Relaxed structures from a DFT study of As on Sb's site at the intrinsic stacking fault on (111) in AlSb (F-43m)

They can include metastable forms, forms that only their symmetry keeps from distorting, and reference structures, such as a clean host or a free molecule. Many lattices were held, and may come from another functional. Learned potentials proposed many of the starting structures, and made any amorphous part.

A periodic cell with the fault and a point defect at one site (96 Al, 1 As and 95 Sb atoms), relaxed in r2SCAN:
192
Lattice="13.1117 -7.5701 0 0 15.1401 0 0 0 28.5801" pbc="T T T"
Sb 0.023 0.013 2.617
Sb 4.349 0.013 2.616
Sb 2.186 3.76 2.616
Sb 6.552 -3.784 2.653
Sb 10.929 -3.785 2.654
Sb 8.738 0.003 2.653
Sb 6.554 3.784 2.654
Sb 10.931 3.787 2.653
Sb 0 7.567 2.653
Sb 4.372 7.566 2.653
Sb 8.744 7.573 2.653
Sb 2.186 11.358 2.654
Al 8.742 -5.043 3.544
Al 2.186 -1.256 3.544
Al 6.539 -1.252 3.52
Al 10.924 -1.262 3.544
Al 0.005 2.522 3.544
Al 4.367 2.521 3.544
Al 8.742 2.527 3.545
Al 2.186 6.289 3.52
Al 6.559 6.307 3.545
Al 10.944 6.319 3.52
Al 0.003 10.093 3.545
Al 4.368 10.092 3.544
Sb 8.74 -5.045 6.221
Sb 2.186 -1.261 6.22
Sb 6.548 -1.257 6.203
Sb 10.925 -1.261 6.221
Sb 0.001 2.524 6.221
Sb 4.371 2.523 6.221
Sb 8.743 2.525 6.221
Sb 2.186 6.299 6.204
Sb 6.558 6.309 6.222
Sb 10.935 6.314 6.203
Sb 0.001 10.092 6.221
Sb 4.371 10.092 6.221
Al 10.927 -6.308 7.111
Al 4.371 -2.523 7.111
Al 8.734 -2.518 7.105
Al 2.186 1.262 7.115
Al 6.556 1.262 7.111
Al 10.927 1.262 7.115
Al 0.001 5.047 7.111
Al 4.371 5.047 7.111
Al 8.749 5.051 7.105
Al 2.186 8.824 7.105
Al 6.556 8.832 7.115
Al 0.001 12.618 7.111
Sb 10.926 -6.309 9.788
Sb 4.372 -2.523 9.788
Sb 8.738 -2.521 9.785
Sb 2.185 1.262 9.791
Sb 6.556 1.261 9.788
Sb 10.927 1.262 9.792
Sb 0 5.048 9.788
Sb 4.37 5.048 9.788
Sb 8.744 5.049 9.785
Sb 2.185 8.828 9.785
Sb 6.556 8.832 9.792
Sb -0.001 12.617 9.788
Al 6.556 -3.784 10.691
Al 10.925 -3.784 10.684
Al 0 0 10.689
Al 4.371 0 10.689
Al 8.741 0 10.69
Al 2.186 3.786 10.689
Al 6.558 3.786 10.685
Al 10.927 3.786 10.69
Al 0.001 7.57 10.691
Al 4.37 7.57 10.691
Al 8.742 7.57 10.691
Al 2.185 11.354 10.684
Sb 6.557 -3.784 13.38
Sb 10.926 -3.785 13.375
Sb -0.001 0 13.378
Sb 4.371 0 13.378
Sb 8.74 -0.001 13.38
Sb 2.185 3.786 13.378
Sb 6.555 3.785 13.375
Sb 10.925 3.786 13.38
Sb 0.001 7.571 13.38
Sb 4.369 7.571 13.38
Sb 8.741 7.569 13.38
Sb 2.185 11.355 13.375
Al 10.926 -6.308 14.281
Al 4.369 -2.524 14.281
Al 8.743 -2.525 14.284
Al 2.185 1.262 14.279
Al 6.555 1.262 14.281
Al 10.926 1.262 14.28
Al -0.001 5.046 14.281
Al 4.37 5.046 14.281
Al 8.738 5.045 14.284
Al 2.185 8.835 14.285
Al 6.555 8.832 14.28
Al 0 12.616 14.281
Sb 10.927 -6.308 16.97
Sb 4.371 -2.522 16.97
Sb 8.746 -2.526 16.974
Sb 2.185 1.262 16.967
Sb 6.555 1.262 16.97
Sb 10.927 1.262 16.968
Sb 0.001 5.047 16.97
Sb 4.37 5.047 16.97
Sb 8.736 5.044 16.974
Sb 2.185 8.838 16.974
Sb 6.556 8.832 16.968
Sb 0 12.618 16.97
Al 6.557 -3.785 17.865
Al 10.933 -3.788 17.875
Al 0.001 0.001 17.865
Al 4.369 0.001 17.866
Al 8.742 0 17.865
Al 2.185 3.784 17.866
Al 6.55 3.782 17.875
Al 10.926 3.786 17.865
Al 0.001 7.571 17.865
Al 4.37 7.571 17.865
Al 8.741 7.57 17.865
Al 2.186 11.362 17.875
Sb 6.558 -3.785 20.54
Sb 0.001 0.001 20.543
Sb 4.37 0 20.543
Sb 8.742 -0.001 20.54
Sb 2.185 3.785 20.543
Sb 10.925 3.785 20.54
Sb 0.001 7.572 20.54
Sb 4.37 7.572 20.541
Sb 8.74 7.569 20.54
Sb 10.938 -3.791 20.556
Sb 6.544 3.778 20.556
Sb 2.186 11.369 20.556
Al 8.743 -5.048 21.434
Al 6.556 -1.262 21.433
Al 10.928 -1.262 21.433
Al 8.74 2.523 21.434
Al 2.185 6.309 21.433
Al 6.554 6.308 21.434
Al 10.926 6.309 21.433
Al 0 10.096 21.434
Al 4.371 10.096 21.434
Al 2.185 -1.244 21.456
Al 0.015 2.515 21.456
Al 4.356 2.515 21.456
Sb 8.742 -5.047 24.11
Sb 6.553 -1.26 24.109
Sb 10.927 -1.261 24.109
Sb 2.186 -1.232 24.143
Sb 0.026 2.509 24.142
Sb 4.346 2.509 24.142
Sb 8.74 2.523 24.11
Sb 2.185 6.305 24.109
Sb 6.555 6.308 24.11
Sb 10.929 6.311 24.109
Sb 0 10.095 24.109
Sb 4.371 10.094 24.11
Al 10.93 -6.304 25
Al 4.366 -2.522 25
Al 8.74 -2.522 24.996
Al 13.11 -2.528 25
Al 6.553 1.265 25
Al 10.927 1.263 25.001
Al 4.372 5.042 25
Al 8.744 5.049 24.996
Al 2.185 8.83 24.996
Al 6.556 8.832 25.001
Al 0.005 12.619 25
Al 2.186 1.262 25.152
Sb 10.971 -6.309 27.673
Sb 4.35 -2.485 27.673
Sb 8.738 -2.521 27.672
As 2.186 1.262 27.67
Sb 6.512 1.261 27.673
Sb 10.927 1.263 27.677
Sb 0.023 5.01 27.673
Sb 4.348 5.009 27.673
Sb 8.745 5.049 27.672
Sb 2.186 8.828 27.672
Sb 6.556 8.832 27.677
Sb 0.022 12.656 27.673
Al 0.127 0.074 28.51
Al 4.244 0.073 28.509
Al 2.185 3.64 28.509
Al 6.539 -3.768 28.559
Al 10.927 -3.785 28.557
Al 8.719 0.007 28.559
Al 6.556 3.785 28.557
Al 10.944 3.803 28.559
Al 0.006 7.547 28.559
Al 4.365 7.547 28.559
Al 8.765 7.577 28.559
Al 2.186 11.356 28.556
